Relaxed crystal structures

Cr3Si (Pm-3n), relaxed in PBEsol:
{"group": "Pm-3n", "cell": {"a": 4.465}, "sites": [["Si", "2a", 0, 0, 0], ["Cr", "6c", 0.25, 0, 0.5]]}

VCr2C2H (P-3m1), relaxed in r2SCAN:
{"group": "P-3m1", "cell": {"a": 2.937, "c": 6.845}, "sites": [["V", "1a", 0, 0, 0], ["C", "2d", "1/3", "2/3", 0.1812], ["Cr", "2d", "1/3", "2/3", 0.6733], ["H", "1b", 0, 0, 0.5]]}

VCr2C2H (P-3m1), relaxed in PBEsol:
{"group": "P-3m1", "cell": {"a": 2.825, "c": 6.82}, "sites": [["V", "1a", 0, 0, 0], ["C", "2d", "1/3", "2/3", 0.182], ["Cr", "2d", "1/3", "2/3", 0.6632], ["H", "1b", 0, 0, 0.5]]}

Cr2TiN2H (P-3m1), relaxed in PBEsol:
{"group": "P-3m1", "cell": {"a": 2.858, "c": 6.731}, "sites": [["Ti", "1a", 0, 0, 0], ["N", "2d", "1/3", "2/3", 0.1859], ["Cr", "2d", "1/3", "2/3", 0.6582], ["H", "1b", 0, 0, 0.5]]}

Cr2TiN2H (P-3m1), relaxed in r2SCAN:
{"group": "P-3m1", "cell": {"a": 2.95, "c": 7.022}, "sites": [["Ti", "1a", 0, 0, 0], ["N", "2d", "1/3", "2/3", 0.1758], ["Cr", "2d", "1/3", "2/3", 0.6669], ["H", "1b", 0, 0, 0.5]]}
